Relaxed structures from a DFT study of OH adsorbed on bare Si(100), with buckled dimers (p(2×2))

They can include metastable forms and reference structures, such as a clean host or a free molecule. Learned potentials proposed many of the starting structures, and made any amorphous part.

A slab (H17OSi56, net moment 1 μB), relaxed in r2SCAN+rVV10 with the first 32 atoms held:
74
Lattice="10.8715 0 0 0 10.8715 0 0 0 26" pbc="T T F"
H 0.814 0.797 5.007
H 6.227 0.815 5
H 1.92 1.904 5.007
H 7.338 1.927 5
H 3.515 3.532 5.007
H 8.969 3.509 5
H 4.622 4.638 5.007
H 10.08 4.62 5
H 6.25 6.233 5.007
H 0.791 6.251 5
H 7.356 7.339 5.007
H 1.903 7.362 5
H 3.533 8.945 5
H 8.951 8.968 5.007
H 4.644 10.056 5
H 10.057 10.074 5.007
Si 0 0 5.929
Si 5.436 0 5.929
Si 2.718 2.718 5.929
Si 8.154 2.718 5.929
Si 0 5.436 5.929
Si 5.436 5.436 5.929
Si 2.718 8.154 5.929
Si 8.154 8.154 5.929
Si 4.077 1.359 7.287
Si 9.513 1.359 7.287
Si 1.359 4.077 7.287
Si 6.795 4.077 7.287
Si 4.077 6.795 7.287
Si 9.513 6.795 7.287
Si 1.359 9.513 7.287
Si 6.795 9.513 7.287
Si 8.149 0.008 8.646
Si 5.474 2.675 8.643
Si 10.827 2.761 8.639
Si 2.708 5.446 8.645
Si 8.161 5.428 8.644
Si 0.043 8.117 8.644
Si 5.389 8.199 8.642
Si 2.731 10.858 8.645
Si 1.336 1.378 9.896
Si 4.09 4.054 9.913
Si 6.769 6.817 9.902
Si 9.541 9.5 9.92
Si 6.811 1.334 10.088
Si 9.493 4.097 10.092
Si 1.385 6.784 10.09
Si 4.06 9.529 10.104
Si 2.726 2.688 11.226
Si 5.437 5.434 11.234
Si 8.151 8.152 11.229
Si 0.038 10.859 11.243
Si 5.442 0.003 11.505
Si 8.139 2.725 11.488
Si 10.862 5.455 11.485
Si 2.715 8.151 11.513
Si 9.603 1.325 12.731
Si 4.041 1.476 12.739
Si 1.393 3.991 12.721
Si 6.646 4.072 12.767
Si 4.233 6.802 12.767
Si 9.512 6.945 12.761
Si 6.79 9.357 12.762
Si 1.248 9.546 12.77
Si 3.463 4.729 13.491
Si 7.457 6.131 13.496
Si 8.866 10.122 13.491
Si 2.3 0.429 13.94
Si 0.588 2.139 13.898
Si 4.994 3.123 14.187
Si 5.887 7.705 14.218
Si 10.459 8.588 14.193
O 2.718 10.817 15.463
H 3.313 0.523 15.951

A slab (H17OSi56, net moment 1 μB), relaxed in r2SCAN+rVV10 with the first 32 atoms held:
74
Lattice="10.8715 0 0 0 10.8715 0 0 0 26" pbc="T T F"
H 0.814 0.797 5.007
H 6.227 0.815 5
H 1.92 1.904 5.007
H 7.338 1.927 5
H 3.515 3.532 5.007
H 8.969 3.509 5
H 4.622 4.638 5.007
H 10.08 4.62 5
H 6.25 6.233 5.007
H 0.791 6.251 5
H 7.356 7.339 5.007
H 1.903 7.362 5
H 3.533 8.945 5
H 8.951 8.968 5.007
H 4.644 10.056 5
H 10.057 10.074 5.007
Si 0 0 5.929
Si 5.436 0 5.929
Si 2.718 2.718 5.929
Si 8.154 2.718 5.929
Si 0 5.436 5.929
Si 5.436 5.436 5.929
Si 2.718 8.154 5.929
Si 8.154 8.154 5.929
Si 4.077 1.359 7.287
Si 9.513 1.359 7.287
Si 1.359 4.077 7.287
Si 6.795 4.077 7.287
Si 4.077 6.795 7.287
Si 9.513 6.795 7.287
Si 1.359 9.513 7.287
Si 6.795 9.513 7.287
Si 8.143 0.011 8.645
Si 5.476 2.684 8.645
Si 10.826 2.764 8.641
Si 2.707 5.447 8.645
Si 8.172 5.418 8.641
Si 0.034 8.114 8.645
Si 5.397 8.193 8.641
Si 2.727 10.863 8.645
Si 1.335 1.383 9.902
Si 4.098 4.066 9.919
Si 6.783 6.806 9.894
Si 9.524 9.492 9.919
Si 6.818 1.349 10.088
Si 9.498 4.092 10.103
Si 1.37 6.772 10.088
Si 4.06 9.529 10.091
Si 0.003 0 11.235
Si 2.718 2.716 11.234
Si 5.474 5.424 11.233
Si 8.166 8.115 11.232
Si 5.434 0.013 11.483
Si 8.159 2.71 11.509
Si 0.008 5.433 11.509
Si 2.707 8.154 11.484
Si 4.178 6.753 12.717
Si 6.845 9.422 12.714
Si 9.676 1.369 12.774
Si 4.078 1.498 12.758
Si 1.351 3.917 12.77
Si 6.682 4.096 12.755
Si 9.492 6.909 12.757
Si 1.22 9.511 12.758
Si 2.024 0.693 13.495
Si 3.427 4.682 13.471
Si 8.916 10.165 13.482
Si 7.672 5.915 13.841
Si 6 7.614 13.965
Si 0.455 2.268 14.232
Si 5.018 3.15 14.18
Si 10.445 8.567 14.185
O 5.606 8.148 15.48
H 5.442 7.481 16.152

A slab (H17OSi56, net moment 1 μB), relaxed in r2SCAN+rVV10 with the first 32 atoms held:
74
Lattice="10.8715 0 0 0 10.8715 0 0 0 26" pbc="T T F"
H 0.814 0.797 5.007
H 6.227 0.815 5
H 1.92 1.904 5.007
H 7.338 1.927 5
H 3.515 3.532 5.007
H 8.969 3.509 5
H 4.622 4.638 5.007
H 10.08 4.62 5
H 6.25 6.233 5.007
H 0.791 6.251 5
H 7.356 7.339 5.007
H 1.903 7.362 5
H 3.533 8.945 5
H 8.951 8.968 5.007
H 4.644 10.056 5
H 10.057 10.074 5.007
Si 0 0 5.929
Si 5.436 0 5.929
Si 2.718 2.718 5.929
Si 8.154 2.718 5.929
Si 0 5.436 5.929
Si 5.436 5.436 5.929
Si 2.718 8.154 5.929
Si 8.154 8.154 5.929
Si 4.077 1.359 7.287
Si 9.513 1.359 7.287
Si 1.359 4.077 7.287
Si 6.795 4.077 7.287
Si 4.077 6.795 7.287
Si 9.513 6.795 7.287
Si 1.359 9.513 7.287
Si 6.795 9.513 7.287
Si 8.143 0.011 8.645
Si 5.476 2.684 8.645
Si 10.826 2.764 8.641
Si 2.708 5.447 8.645
Si 8.172 5.418 8.641
Si 0.034 8.114 8.645
Si 5.396 8.194 8.642
Si 2.727 10.863 8.645
Si 1.335 1.384 9.903
Si 4.098 4.067 9.92
Si 6.783 6.807 9.895
Si 9.523 9.492 9.919
Si 6.818 1.349 10.089
Si 9.498 4.092 10.103
Si 1.371 6.772 10.088
Si 4.061 9.53 10.092
Si 0.002 0.002 11.234
Si 2.718 2.717 11.235
Si 5.473 5.426 11.235
Si 8.165 8.116 11.234
Si 5.435 0.012 11.486
Si 8.157 2.712 11.509
Si 0.009 5.432 11.509
Si 2.706 8.156 11.485
Si 4.172 6.752 12.72
Si 6.837 9.415 12.72
Si 9.674 1.369 12.772
Si 4.079 1.501 12.759
Si 1.352 3.917 12.774
Si 6.68 4.097 12.757
Si 9.496 6.911 12.754
Si 1.219 9.514 12.759
Si 2.023 0.698 13.494
Si 3.427 4.681 13.481
Si 8.909 10.165 13.474
Si 7.681 5.913 13.839
Si 5.991 7.59 13.973
Si 0.451 2.268 14.234
Si 5.021 3.149 14.186
Si 10.44 8.572 14.183
O 5.511 7.993 15.505
H 6.121 7.78 16.216
